Relaxed structures: amorphous SiO2/HfO2 with an oxide layer of 75% Cs and 25% P

Each slab has the added oxide between SiO2 below and HfO2 above. Learned potentials melted, quenched and relaxed it. DFT then relaxed only its middle, for up to 12 steps.

A slab (Cs6Hf24O104P2Si24), relaxed in r2SCAN:
160
Lattice="10.5 0 0 0 10.5 0 0 0 31" pbc="T T F"
O 2.17 0.05 5.515
O 4.675 0.869 5.54
O 9.89 1.242 5.474
O 7.197 1.579 5.717
O 4.207 8.718 5.876
O 5.341 3.475 5.995
Si 3.661 10.243 6.144
Si 0.76 0.581 6.167
Si 5.706 1.906 6.26
O 4.379 6.017 6.254
O 2.787 3.875 6.356
Si 8.631 1.666 6.467
Si 4.265 4.461 6.709
Si 4.683 7.5 6.867
O 0.191 9.733 6.874
O 0.354 4.46 7.025
O 1.183 1.843 7.092
O 8.65 3.185 7.056
O 6.298 7.531 7.128
Si 1.56 3.396 7.304
O 8.454 5.859 7.431
O 8.646 0.603 7.71
Si 9.352 4.511 7.66
O 3.704 10.429 7.77
O 5.608 1.663 7.877
Si 7.62 7.162 8.015
O 8.622 8.437 8.012
Si 9.533 9.768 8.016
O 3.813 7.754 8.222
O 4.452 4.374 8.333
Si 4.726 0.668 8.8
O 2.054 3.38 8.849
O 5.737 9.841 8.982
O 9.582 4.357 9.256
Si 3.308 4.238 9.545
O 10.257 9.722 9.486
O 6.915 7.535 9.592
Si 3.264 7.389 9.693
O 2.974 5.808 9.898
O 1.855 8.125 10.016
Si 5.876 8.74 10.15
O 4.38 1.113 10.263
O 4.492 7.96 10.631
Si 0.665 9.036 10.652
Si 9.499 4.298 10.816
O 3.725 3.529 10.926
O 7.935 4.22 11.169
O 10.182 5.661 11.32
O 6.044 9.887 11.45
Si 5.419 0.942 11.539
O 10.206 3.021 11.492
O 1.379 10.183 11.516
O 6.565 2.099 11.554
O 10.237 8.195 11.718
O 2.073 2.035 12.382
Si 7.27 3.342 12.351
Si 9.829 6.783 12.415
Si 3.489 2.84 12.456
O 4.479 1.475 12.725
Si 1.429 0.637 12.809
O 8.249 6.734 12.814
Si 9.976 2.609 13.057
O 10.429 1.072 13.282
O 8.363 2.582 13.293
O 6.626 4.512 13.28
O 3.626 3.91 13.566
Cs 3.512 6.665 13.641
O 0.19 6.41 13.756
O 0.137 3.724 14.007
Si 7.41 5.829 13.961
Cs 7.833 9.744 14.033
O 2.136 10.282 13.994
Si 10.299 5.135 14.758
O 6.432 6.724 14.796
O 8.657 5.191 14.86
P 2.426 0.185 15.535
O 3.893 0.089 15.744
O 1.703 1.429 15.892
O 0.541 5.188 16.152
O 9.772 9.924 16.172
O 1.786 9.399 16.294
Cs 3.87 3.345 16.355
Cs 4.903 8.252 16.922
O 0.157 7.705 17.017
P 0.313 9.23 16.968
O 3.186 6.066 17.452
Cs 7.705 5.798 17.551
Hf 1.354 6.148 17.797
Cs 10.095 2.159 18.076
O 0.451 9.751 18.409
O 0.748 4.726 19.018
O 0.814 7.263 19.734
O 5.938 3.871 19.812
O 8.754 0.087 19.864
O 5.958 0.399 19.9
O 8.674 4.222 19.87
O 8.757 7.325 19.924
O 5.972 7.42 19.86
O 3.468 0.402 20.006
O 3.472 3.876 19.996
O 3.531 7.461 20.01
Hf 9.924 9.03 20.116
Hf 4.836 2.142 20.349
Hf 4.778 5.63 20.32
Hf 9.996 5.647 20.346
Hf 4.827 9.186 20.44
O 1.122 2.145 21.1
O 1.027 9.303 21.322
Hf 7.544 0.45 21.407
Hf 7.482 3.832 21.414
Hf 2.137 7.405 21.41
Hf 2.151 0.505 21.502
Hf 2.133 3.814 21.467
Hf 7.365 7.383 21.481
O 6.22 2.148 21.71
O 1.016 5.538 21.678
O 6.239 5.621 21.669
O 6.275 9.15 21.769
O 8.675 2.142 21.936
O 3.528 5.689 21.91
O 8.809 9.053 21.922
O 3.546 2.159 21.972
O 8.745 5.675 21.995
O 3.503 9.133 21.969
O 2.351 0.396 23.597
O 7.601 0.393 23.591
O 2.36 3.889 23.596
O 7.611 3.882 23.592
O 2.353 7.398 23.6
O 7.605 7.392 23.593
O 4.879 0.391 23.793
O 10.129 0.393 23.791
O 4.888 3.891 23.784
O 10.138 3.89 23.785
O 4.88 7.393 23.794
O 10.131 7.392 23.792
Hf 3.767 2.143 24.08
Hf 9.017 2.142 24.077
Hf 3.771 5.64 24.081
Hf 9.022 5.638 24.076
Hf 3.764 9.144 24.085
Hf 9.016 9.143 24.078
Hf 1.1 0.393 25.181
Hf 6.352 0.391 25.178
Hf 1.104 3.89 25.179
Hf 6.355 3.887 25.176
Hf 1.102 7.392 25.182
Hf 6.355 7.39 25.178
O 2.399 5.641 25.55
O 7.649 5.637 25.544
O 7.645 9.142 25.548
O 2.395 2.143 25.554
O 5.205 2.144 25.605
O 7.645 2.137 25.55
O 10.453 2.146 25.606
O 5.21 5.638 25.605
O 10.458 5.64 25.605
O 2.393 9.148 25.558
O 5.205 9.141 25.608
O 10.453 9.143 25.605

A slab (Cs6Hf24O104P2Si24), relaxed in r2SCAN:
160
Lattice="10.5 0 0 0 10.5 0 0 0 31" pbc="T T F"
O 2.688 8.373 5.47
O 5.634 8.903 5.509
O 8.114 7.74 5.567
O 8.917 5.226 5.802
O 0.233 7.231 5.791
O 9.83 2.774 6.014
O 2.514 5.866 6.139
O 7.098 3.295 6.218
Si 9.237 6.753 6.23
Si 4.132 8.754 6.171
O 1.936 1.716 6.29
Si 1.753 7.309 6.317
Si 7.04 8.724 6.313
O 4.581 2.198 6.479
Si 8.638 3.799 6.515
O 4.945 4.82 6.46
O 7.721 10.191 6.533
Si 0.407 1.832 6.841
O 3.812 10.216 6.779
O 10.269 0.332 6.886
Si 5.612 3.394 6.883
Si 3.354 1.25 6.991
Si 3.883 5.871 7.035
O 4.424 7.41 7.059
Si 8.854 0.055 7.645
O 6.888 8.104 7.835
O 9.16 6.843 7.853
O 1.863 7.658 7.936
O 8.757 3.938 8.142
O 0.353 2.418 8.38
O 8.46 1.379 8.495
O 5.71 3.415 8.488
O 3.043 1.366 8.559
O 3.432 5.638 8.59
Si 8.254 7.881 8.707
O 9.001 9.326 8.69
Si 9.342 2.672 8.973
Si 2.546 6.866 9.215
O 1.009 0.071 9.924
Si 6.343 3.709 9.94
Si 2.428 0.933 10.009
O 1.171 6.423 10.012
O 7.617 4.749 10.158
O 7.897 7.362 10.172
O 3.459 7.59 10.345
O 6.822 2.237 10.456
O 9.331 2.71 10.591
O 3.624 0.095 10.745
O 5.175 4.452 10.774
O 8.841 0.248 11.019
O 2.062 2.071 11.148
Si 8.054 6.024 11.076
Si 10.394 10.192 11.094
O 10.393 8.574 11.214
Si 8.163 1.726 11.259
Si 0.492 7.062 11.343
O 9.622 6.134 11.648
Si 3.424 7.447 11.987
Si 5.487 5.056 12.254
O 6.925 5.94 12.263
Si 4.062 10.477 12.319
O 0.437 0.416 12.449
O 1.81 7.216 12.354
O 4.316 6.177 12.53
Si 1.644 1.493 12.633
O 4.045 8.843 12.593
O 5.367 0.874 12.674
O 7.744 1.962 12.796
O 5.782 3.714 13.117
O 2.88 0.632 13.243
Si 6.195 2.107 13.494
O 1.152 2.623 13.666
Cs 8.782 4.396 14.306
O 3.356 3.64 14.457
O 1.117 4.973 14.469
P 1.89 3.716 14.616
O 6.265 1.933 15.036
Cs 1.598 7.672 15.643
O 1.573 3.058 16.087
Cs 3.853 0.856 16.485
O 9.78 3.834 16.81
O 4.08 8.279 16.785
Cs 8.207 1.184 17.23
P 0.7 3.785 17.237
Cs 4.739 4.776 17.262
Cs 8.032 7.862 17.416
O 1.388 5.121 17.556
O 0.169 8.905 17.864
O 0.988 2.932 18.502
Hf 4.308 8.443 18.626
O 5.542 10.009 18.83
O 5.636 6.94 19.072
O 2.751 9.734 19.348
O 8.896 2.679 19.545
O 2.72 7.035 19.454
Hf 0.903 8.653 19.541
Hf 1.539 5.125 19.731
O 0.257 6.672 19.701
O 3.226 3.924 19.76
O 7.959 10.389 19.876
O 8.157 6.872 19.965
O 0.465 0.151 20.292
O 6.081 3.42 20.333
Hf 0.224 2.252 20.385
Hf 6.1 10.333 20.704
O 10.435 4.381 20.808
Hf 6.407 6.903 20.876
O 4.456 1.159 21.013
O 4.821 8.519 21.035
Hf 7.926 3.173 21.14
Hf 2.767 0.105 21.184
Hf 4.378 3.49 21.224
Hf 9.492 6.437 21.256
O 10.008 8.426 21.289
Hf 3.384 7.039 21.383
Hf 9.126 10.233 21.4
O 4.858 5.584 21.48
O 1.918 1.851 21.681
O 2.086 5.498 21.702
O 7.029 1.459 21.806
O 9.552 1.74 21.823
O 7.621 5.242 21.759
O 2.151 8.695 21.775
O 7.21 8.789 21.768
O 8.534 3.446 23.399
O 3.283 3.454 23.397
O 3.289 6.946 23.397
O 8.538 6.949 23.396
O 3.288 10.444 23.399
O 8.537 10.446 23.398
O 0.758 3.447 23.594
O 6.008 3.448 23.593
O 0.764 6.949 23.588
O 6.013 6.949 23.596
O 0.761 10.448 23.594
O 6.011 10.446 23.59
Hf 1.874 1.698 23.883
Hf 7.125 1.698 23.883
Hf 1.877 5.199 23.881
Hf 7.125 5.198 23.882
Hf 1.88 8.699 23.883
Hf 7.13 8.698 23.884
Hf 4.538 3.448 24.98
Hf 9.788 3.446 24.983
Hf 4.542 6.947 24.983
Hf 9.795 6.947 24.978
Hf 4.545 10.446 24.981
Hf 9.792 10.445 24.982
O 0.438 1.696 25.41
O 3.248 1.703 25.352
O 5.688 1.696 25.406
O 8.497 1.698 25.356
O 0.439 5.198 25.404
O 3.245 5.201 25.357
O 5.687 5.196 25.407
O 8.498 5.201 25.353
O 0.445 8.696 25.405
O 3.253 8.697 25.357
O 5.694 8.699 25.408
O 8.504 8.699 25.356

A slab (Cs6Hf24O104P2Si24), relaxed in r2SCAN:
160
Lattice="10.5 0 0 0 10.5 0 0 0 31" pbc="T T F"
O 8.064 9.692 5.443
O 6.904 7.275 5.684
O 8.141 2.042 5.884
O 1.143 9.414 5.948
O 1.685 6.778 5.954
O 9.667 7.594 5.958
O 4.306 6.373 6.08
Si 8.178 8.204 6.148
O 1.596 1.596 6.262
O 2.412 4.269 6.322
Si 8.206 0.493 6.438
Si 0.683 7.931 6.482
O 10.346 3.455 6.637
Si 2.838 5.842 6.608
Si 5.647 7.048 6.736
Si 0.858 0.258 6.83
Si 1.409 3.101 6.895
O 9.749 0.4 6.952
Si 8.802 3.103 6.961
O 8.108 4.556 7.136
O 6.993 0.261 7.533
O 5.395 8.51 7.466
O 7.948 8.412 7.769
O 6.148 6.028 7.885
O 0.767 7.976 8.112
O 2.857 6.079 8.202
Si 6.639 9.309 8.201
O 8.52 2.298 8.357
O 1.36 10.481 8.353
O 1.627 2.932 8.482
Si 7.375 5.182 8.453
Si 0.899 9.18 9.203
O 5.886 1.611 9.379
O 6.852 3.969 9.387
Si 3.814 5.568 9.402
Si 7.336 2.359 9.482
O 8.077 6.084 9.581
O 6.808 9.271 9.797
O 9.952 9.772 9.865
Si 2.223 3.132 10.014
O 4.358 6.968 10.036
O 3.449 2.117 10.271
O 2.812 4.654 10.309
O 4.15 10.115 10.291
Si 4.749 1.148 10.473
O 1.846 8.862 10.465
O 8.297 1.617 10.59
Si 9.282 0.338 10.947
O 1.03 3.05 11.112
Si 7.608 6.048 11.162
Si 7.343 8.866 11.297
Si 3.099 9.439 11.368
Si 4.975 7.374 11.495
O 6.016 6.088 11.635
O 8.21 7.503 11.559
O 5.593 1.182 11.816
O 8.314 4.788 11.836
O 10.473 0.84 11.895
O 8.281 9.989 11.901
O 5.927 8.589 12.006
O 3.592 8.015 12.131
O 2.792 0.07 12.437
Si 0.463 2.276 12.452
Cs 0.729 6.337 12.793
O 9.665 3.04 13.099
O 6.866 2.974 13.177
Si 8.222 3.825 13.167
Si 5.809 1.668 13.381
O 1.61 2.081 13.548
O 4.228 2.076 13.695
Si 2.918 1.057 13.818
O 6.434 0.625 14.348
O 8.191 4.887 14.386
O 2.895 0.173 15.09
O 10.388 5.609 15.408
P 8.945 5.347 15.74
Cs 5.299 8.973 15.696
Cs 9.07 0.73 15.822
O 8.177 6.594 16.191
O 8.739 4.146 16.687
Cs 4.085 1.497 17.564
O 1.049 1.249 17.749
O 7.646 9.255 17.799
Cs 1.227 4.197 17.979
O 7.138 1.708 18.067
Cs 1.913 7.783 18.116
Hf 7.72 7.251 18.192
O 6.693 5.443 18.274
Hf 7.638 3.603 18.427
P 0.526 0.931 19.106
O 9.312 6.7 19.065
O 9.484 1.163 19.222
O 3.721 9.542 19.236
Hf 7.579 0.082 19.321
O 0.751 9.978 19.535
O 6.318 7.516 19.623
O 9.113 3.878 19.68
O 6.214 3.655 19.827
O 3.843 5.827 20.106
O 0.999 2.005 20.192
O 3.97 2.349 20.324
Hf 5.772 5.579 20.339
O 0.989 5.76 20.377
O 6.027 9.928 20.449
O 8.528 9.28 20.578
Hf 9.566 5.835 20.913
O 7.605 1.696 20.971
Hf 3.913 9.449 21.137
Hf 9.47 2.333 21.175
O 7.552 6.323 21.335
O 2.276 8.066 21.345
Hf 5.734 2.417 21.384
Hf 6.974 8.345 21.435
Hf 0.613 9.308 21.517
Hf 2.504 5.905 21.566
O 2.244 0.091 21.654
Hf 2.647 2.094 21.703
O 10.116 0.594 22.021
O 2.367 4.007 22.018
O 9.811 4.094 22.04
O 5.232 4.232 22.031
O 10.093 7.557 21.981
O 4.993 7.779 21.952
O 4.639 0.773 22.096
O 1.006 2.354 23.631
O 6.261 2.35 23.639
O 1.01 5.849 23.63
O 6.261 5.844 23.635
O 1.006 9.347 23.63
O 6.255 9.353 23.637
O 3.731 2.35 23.824
O 8.982 2.354 23.835
O 3.734 5.85 23.832
O 8.982 5.853 23.827
O 3.73 9.352 23.832
O 8.976 9.35 23.822
Hf 4.846 0.602 24.122
Hf 10.091 0.6 24.11
Hf 4.848 4.099 24.118
Hf 10.097 4.104 24.116
Hf 4.844 7.601 24.118
Hf 10.095 7.603 24.112
Hf 2.258 2.349 25.214
Hf 7.509 2.351 25.225
Hf 2.258 5.849 25.218
Hf 7.511 5.85 25.22
Hf 2.255 9.35 25.217
Hf 7.509 9.349 25.219
O 0.959 0.6 25.583
O 3.4 0.604 25.643
O 6.212 0.604 25.598
O 8.654 0.596 25.638
O 0.96 4.105 25.593
O 3.402 4.096 25.637
O 6.213 4.1 25.596
O 8.656 4.105 25.643
O 0.963 7.602 25.587
O 3.404 7.599 25.643
O 6.215 7.6 25.589
O 8.657 7.603 25.64

A slab (Cs6Hf24O104P2Si24), relaxed in r2SCAN:
160
Lattice="10.5 0 0 0 10.5 0 0 0 31" pbc="T T F"
O 5.563 3.87 5.449
O 8.309 4.967 5.463
O 2.836 3.386 5.683
O 0.028 6.51 5.723
O 0.514 9.245 5.838
O 0.252 3.848 5.946
O 1.137 1.319 6.141
Si 7.028 4.199 6.151
Si 9.777 5.136 6.185
O 6.629 0.207 6.343
Si 4.324 3.213 6.325
O 9.182 0.542 6.362
O 7.637 2.713 6.359
Si 1.472 2.885 6.42
O 4.456 1.588 6.454
O 4.326 9.26 6.502
Si 0.607 7.782 6.553
Si 0.201 0.11 6.674
Si 5.103 0.162 6.895
Si 7.81 1.194 6.859
O 2.194 7.564 6.871
O 6.644 5.121 7.446
Si 3.623 8.075 7.441
O 4.365 4.037 7.748
O 4.559 6.758 7.655
O 9.522 5.233 7.772
O 10.154 7.907 7.876
O 1.792 2.909 8.011
Si 5.218 5.362 8.214
O 0.399 10.289 8.295
O 5.194 0.178 8.503
O 7.838 1.337 8.461
O 3.38 8.829 8.867
Si 10.381 8.952 9.108
Si 9.347 4.669 9.258
Si 1.443 3.199 9.535
O 10.364 3.466 9.511
O 7.97 3.848 9.525
Si 4.471 9.759 9.593
Si 7.899 2.233 9.813
O 5.43 5.581 9.801
O 9.07 9.263 10.036
O 2.076 4.601 10.061
O 0.804 8.056 10.144
O 9.609 5.898 10.271
O 5.521 8.775 10.322
O 6.42 2.108 10.502
O 1.656 1.997 10.597
O 4.135 3.111 10.613
O 3.805 0.208 10.693
O 8.942 1.666 10.875
Si 0.087 6.908 11.087
P 5.357 2.813 11.359
Si 5.234 5.599 11.402
Si 2.295 4.971 11.626
Si 8.893 9.102 11.673
O 3.705 5.695 11.871
Si 5.866 8.554 11.879
O 5.921 4.17 11.985
O 1.166 6.096 11.961
O 5.87 6.931 12.113
O 9.615 7.709 12.108
O 7.351 9.075 12.137
Si 4.115 0.456 12.247
Si 1.687 2.139 12.219
Si 9.227 1.396 12.494
O 5.131 1.747 12.506
O 9.606 10.276 12.483
O 2.153 3.665 12.579
O 0.231 1.99 12.845
O 4.819 9.544 12.75
O 2.699 0.982 12.864
O 8.12 1.905 13.443
Cs 8.932 4.796 14.085
Cs 1.27 9.01 14.6
O 0.796 6.409 15.375
Cs 6.167 2.086 15.731
O 9.073 7.478 15.947
O 7.54 4.35 16.43
P 10.269 6.708 16.461
Cs 6.128 6.786 16.826
Cs 2.246 4.309 17.187
O 9.995 5.441 17.254
O 0.488 7.737 17.494
Cs 9.218 10.292 17.594
Hf 8.575 4.002 18.032
O 3.195 7.486 17.962
O 10.267 2.771 18.052
O 7.376 2.24 18.188
Si 1.695 7.572 18.579
O 8.044 5.53 19.397
O 1.786 6.302 19.596
O 1.79 8.848 19.576
O 8.439 8.561 19.723
O 5.073 0.911 19.812
O 1.858 1.04 19.818
O 5.087 3.425 19.834
O 5.309 6.112 19.764
O 5.392 8.602 19.849
O 1.902 3.58 19.921
Hf 6.75 2.175 20.05
Hf 0.215 2.347 19.964
O 8.738 3.132 20.1
Hf 3.746 7.339 20.102
Hf 7.021 7.237 20.25
Hf 3.485 2.107 20.411
O 10.119 0.528 20.682
O 7.177 0.52 21.144
Hf 8.795 9.674 21.346
Hf 1.675 9.966 21.256
Hf 5.278 10.009 21.321
Hf 8.706 4.728 21.385
Hf 5.22 4.751 21.396
Hf 1.58 4.987 21.376
O 10.309 5.854 21.369
O 3.466 5.915 21.526
O 3.468 0.608 21.736
O 3.462 8.636 21.686
O 0.103 3.358 21.814
O 6.852 3.363 21.804
O 7.021 5.919 21.757
O 3.576 3.397 21.924
O 6.962 8.578 21.876
O 0.072 8.79 21.883
O 1.743 4.557 23.497
O 5.242 4.556 23.497
O 8.745 4.561 23.503
O 1.734 9.806 23.484
O 5.239 9.804 23.483
O 8.738 9.808 23.484
O 1.738 2.03 23.688
O 5.241 2.029 23.686
O 8.741 2.033 23.692
O 1.743 7.277 23.681
O 5.241 7.275 23.681
O 8.742 7.279 23.689
Hf 3.491 3.145 23.977
Hf 6.991 3.147 23.982
Hf 10.491 3.147 23.985
Hf 3.492 8.393 23.963
Hf 6.99 8.393 23.967
Hf 10.493 8.395 23.965
Hf 1.738 0.555 25.072
Hf 5.239 0.555 25.07
Hf 8.738 0.555 25.073
Hf 1.744 5.81 25.079
Hf 5.242 5.809 25.08
Hf 8.744 5.812 25.085
O 3.489 9.762 25.435
O 6.988 9.76 25.44
O 10.486 9.76 25.44
O 3.489 1.702 25.501
O 6.988 1.702 25.505
O 10.489 1.701 25.506
O -0.001 4.514 25.46
O 3.494 4.513 25.452
O 6.992 4.513 25.457
O 3.492 6.958 25.5
O 6.99 6.957 25.501
O 10.496 6.958 25.499

A slab (Cs6Hf24O104P2Si24), relaxed in r2SCAN:
160
Lattice="10.5 0 0 0 10.5 0 0 0 30" pbc="T T F"
O 8.124 0.929 5.013
O 9.106 3.44 5.213
O 7.974 6.078 5.157
O 7.489 8.835 5.23
O 5.513 0.102 5.326
O 0.269 1.223 5.285
Si 9.298 1.867 5.651
Si 7.098 10.354 5.675
O 2.879 0.58 5.825
O 4.642 2.486 5.918
Si 8.251 4.642 5.935
Si 7.268 7.373 5.91
O 5.643 7.14 5.95
O 6.774 4.021 6.135
O 1.047 9.253 6.09
Si 1.318 0.357 6.205
Si 4.408 0.924 6.209
O 4.247 4.987 6.172
O 2.831 7.26 6.269
Si 5.257 3.793 6.604
Si 4.265 6.544 6.592
Si 1.547 7.996 6.996
O 7.22 0.104 7.287
O 9.171 1.807 7.271
O 9.016 5.047 7.325
O 0.276 7.023 7.278
O 8.074 7.434 7.344
O 1.049 0.831 7.742
O 4.71 0.629 7.799
Si 9.333 6.546 7.898
O 5.75 8.758 8.103
O 5.366 3.629 8.217
O 4.401 6.579 8.214
Si 6.03 10.327 8.34
Si 10.263 1.562 8.424
O 2.059 8.61 8.403
O 0.232 3.062 8.791
O 2.837 3.448 8.777
Si 5.136 7.681 9.11
Si 4.318 3.553 9.427
O 9.379 6.648 9.526
O 9.765 0.637 9.665
Si 1.481 3.502 9.673
O 6.399 0.07 9.893
Si 2.548 8.774 9.917
O 6.275 7.053 10.049
O 4.131 8.507 10.068
O 1.377 5.014 10.217
O 4.518 2.258 10.389
O 4.363 4.864 10.395
O 2.248 10.262 10.443
P 8.056 3.417 10.498
O 1.892 7.6 10.788
O 1.642 2.41 10.851
O 9.726 8.797 10.985
Si 9.436 7.196 11.057
Si 9.654 10.419 11.118
O 9.382 3.533 11.217
O 6.901 3.878 11.377
Si 1.587 6.127 11.352
Si 1.857 0.95 11.476
Si 6.629 10.406 11.495
Si 6.478 7.267 11.633
O 8.204 0.222 11.802
O 8.053 6.92 11.899
Si 4.505 2.05 11.991
Si 4.34 5.057 11.996
O 0.079 6.416 11.96
O 6.293 8.867 11.997
O 0.402 0.441 12.063
O 5.73 1.002 12.319
O 2.814 5.654 12.342
O 5.432 6.249 12.419
O 3.142 1.218 12.463
O 4.475 3.556 12.691
Cs 8.702 4.441 13.802
Cs 9.1 9.706 15.136
O 9.07 2.073 15.78
Cs 1.804 1.549 16.088
Cs 5.877 1.52 16.108
Cs 1.722 6.454 16.122
Cs 5.811 6.502 16.152
P 9.09 3.142 16.841
O 7.779 3.977 16.798
O 10.388 3.986 16.768
O 3.833 4.056 16.809
O 7.101 9.137 16.804
O 0.589 9.155 16.813
O 9.108 2.635 18.333
O 9.095 7.996 18.549
O 2.029 2.809 18.603
O 5.645 2.813 18.608
O 2.26 8.022 18.596
O 5.417 8.024 18.602
O 9.085 10.497 18.628
O 2.183 0.066 18.683
O 5.5 0.065 18.682
O 2.02 5.317 18.668
O 5.655 5.321 18.672
Hf 3.836 3.989 18.81
Hf 0.334 9.219 18.794
Hf 7.346 9.212 18.786
O 9.089 5.186 18.863
Hf 0.399 4.068 19.007
Hf 7.273 4.075 19.01
Hf 3.837 9.263 19.151
Hf 9.09 1.284 20.184
Hf 2.068 1.427 20.167
Hf 5.61 1.426 20.165
Hf 2.111 6.667 20.195
Hf 5.567 6.671 20.2
Hf 9.09 6.7 20.18
O 3.837 2.516 20.32
O 7.442 2.555 20.345
O 0.364 7.778 20.316
O 7.318 7.779 20.313
O 0.239 2.554 20.352
O 0.338 0.022 20.597
O 7.339 0.025 20.601
O 3.839 5.296 20.57
O 3.836 7.841 20.59
O 3.84 0.049 20.703
O 0.407 5.279 20.673
O 7.273 5.284 20.675
O 2.089 1.18 22.309
O 5.589 1.18 22.311
O 9.089 1.173 22.313
O 2.09 6.431 22.314
O 5.588 6.433 22.317
O 9.093 6.423 22.316
O 2.09 3.905 22.51
O 5.593 3.906 22.505
O 9.091 3.897 22.507
O 9.089 9.147 22.498
O 2.09 9.154 22.512
O 5.589 9.154 22.51
Hf 0.34 5.019 22.799
Hf 3.841 5.023 22.795
Hf 7.343 5.021 22.798
Hf 0.338 10.267 22.791
Hf 3.839 10.271 22.797
Hf 7.34 10.269 22.792
Hf 2.088 2.432 23.895
Hf 5.59 2.436 23.894
Hf 9.089 2.429 23.898
Hf 2.089 7.682 23.9
Hf 5.589 7.686 23.901
Hf 9.09 7.684 23.896
O 0.338 1.137 24.263
O 3.837 1.142 24.266
O 7.338 1.139 24.265
O 0.338 3.579 24.327
O 3.842 3.583 24.319
O 7.34 3.582 24.324
O 0.342 6.39 24.27
O 3.838 6.392 24.269
O 7.34 6.392 24.269
O 0.334 8.832 24.322
O 3.84 8.834 24.328
O 7.343 8.834 24.321

A slab (Cs6Hf24O104P2Si24), relaxed in r2SCAN:
160
Lattice="10.5 0 0 0 10.5 0 0 0 30" pbc="T T F"
O 4.651 5.591 5.035
O 7.371 4.934 5.063
O 6.246 7.569 5.25
O 1.428 1.684 5.31
O 9.384 2.866 5.305
O 2.756 3.813 5.271
O 9.777 0.232 5.574
Si 6.162 5.963 5.552
O 4.251 1.66 5.737
Si 10.389 1.69 5.878
O 6.855 2.518 5.915
Si 8.045 3.649 5.891
Si 3.29 5.213 5.854
O 2.093 6.323 5.866
O 6.211 10.37 5.876
Si 2.782 2.344 5.959
O 8.3 8.687 6.023
O 0.492 8.458 6.213
Si 6.706 8.83 6.196
Si 5.757 1.38 6.35
Si 9.676 9.382 6.458
Si 1.117 7.121 6.904
O 6.214 5.723 7.157
O 8.59 4.231 7.331
O 3.717 4.89 7.384
O 10.267 6.33 7.39
O 10.495 1.789 7.51
O 2.528 2.356 7.578
O 6.161 8.542 7.693
O 5.701 1.542 7.963
O 9.468 9.701 8.029
O 0.676 4.146 8.195
Si 9.78 4.975 8.157
Si 5.046 5.304 8.189
O 2.06 7.514 8.176
Si 1.121 2.605 8.352
O 5.175 3.853 9.11
Si 6.235 7.991 9.185
O 5.37 6.546 9.277
Si 5.377 2.195 9.377
Si 9.077 9.178 9.505
O 7.853 8.026 9.568
O 9.528 5.376 9.72
Si 1.62 7.994 9.722
O 0.974 2.189 9.886
O 0.092 8.617 9.926
O 4.271 1.074 9.998
O 5.412 9.083 10.025
O 2.782 9.086 10.237
O 8.402 10.477 10.199
O 6.72 2.106 10.27
O 1.501 6.491 10.448
Si 4.182 9.998 10.571
Si 0.135 5.661 10.938
Si 7.788 1.178 11.104
O 9.025 2.248 11.337
Si 0.157 2.451 11.284
O 0.388 4.117 11.546
O 9.983 6.757 11.936
O 0.738 1.228 12.178
Cs 6.924 4.977 12.195
O 4.519 10.069 12.152
O 6.93 0.753 12.412
O 9.409 9.647 12.519
Si 10.01 8.124 12.919
O 1.014 8.876 13.078
Si 5.886 10.168 13.149
Cs 3.555 7.317 13.247
Si 0.248 10.451 13.197
O 6.647 8.811 13.441
O 9.242 7.548 14.165
O 4.606 4.375 14.33
O 5.191 0.23 14.512
O 0.29 0.548 14.632
O 6.318 6.157 14.678
Cs 2.943 1.969 15.014
Hf 7.58 7.988 15.225
P 5.137 5.355 15.357
Cs 8.247 2.532 15.648
O 4.089 6.431 15.826
O 5.723 8.597 16.034
Si 5.393 10.216 16.123
O 8.423 9.231 16.455
O 6.643 0.556 16.613
O 5.565 4.802 16.732
O 10.036 6.559 16.814
O 7.506 6.764 16.903
Cs 1.027 9.133 17.047
O 4.119 10.351 17.066
Cs 1.052 4.044 17.546
Hf 5.318 7.047 17.542
P 8.811 6.205 17.582
O 8.591 4.654 17.653
Hf 7.777 10.152 18.157
O 8.706 1.418 18.42
O 3.695 7.833 18.451
O 6.308 8.504 18.733
O 6.04 0.48 19.128
O 2.921 5.436 19.102
O 8.764 6.585 19.077
O 5.926 5.948 19.159
Hf 4.435 9.704 19.197
O 9.459 9.65 19.319
O 2.583 10.322 19.35
O 0.971 2.185 19.675
Hf 4.505 4.455 19.73
Hf 7.934 4.606 19.674
O 6.338 3.39 19.844
Hf 9.611 1.509 20.195
O 3.852 2.659 20.188
Hf 2.916 7.069 20.33
O 9.206 3.425 20.413
O 1.002 7.569 20.532
Hf 2.388 1.268 20.627
Hf 6.005 1.607 20.729
Hf 6.432 7.385 20.75
O 4.517 8.266 20.778
Hf 9.914 8.737 20.97
O 4.388 0.391 21.181
O 7.814 0.833 21.173
O 7.935 8.475 21.18
O 0.553 0.11 21.255
O 4.249 5.637 21.251
O 7.557 5.71 21.258
O 2.543 1.702 22.849
O 6.038 1.7 22.843
O 9.546 1.704 22.841
O 2.543 6.95 22.846
O 6.041 6.951 22.846
O 9.544 6.954 22.843
O 2.542 4.428 23.039
O 6.038 4.43 23.035
O 9.54 4.432 23.036
O 2.544 9.677 23.037
O 6.04 9.68 23.041
O 9.543 9.683 23.037
Hf 0.794 0.299 23.33
Hf 4.291 0.298 23.334
Hf 7.791 0.297 23.328
Hf 0.79 5.548 23.329
Hf 4.29 5.549 23.33
Hf 7.79 5.549 23.329
Hf 2.541 2.964 24.431
Hf 6.039 2.963 24.424
Hf 9.541 2.962 24.424
Hf 2.541 8.213 24.428
Hf 6.041 8.212 24.429
Hf 9.542 8.215 24.425
O 0.791 1.674 24.801
O 4.292 1.675 24.803
O 7.792 1.673 24.794
O 0.792 6.925 24.797
O 4.291 6.924 24.801
O 7.793 6.924 24.797
O 0.789 4.115 24.854
O 4.291 4.116 24.857
O 7.788 4.113 24.85
O 0.792 9.367 24.855
O 4.29 9.365 24.861
O 7.792 9.365 24.854
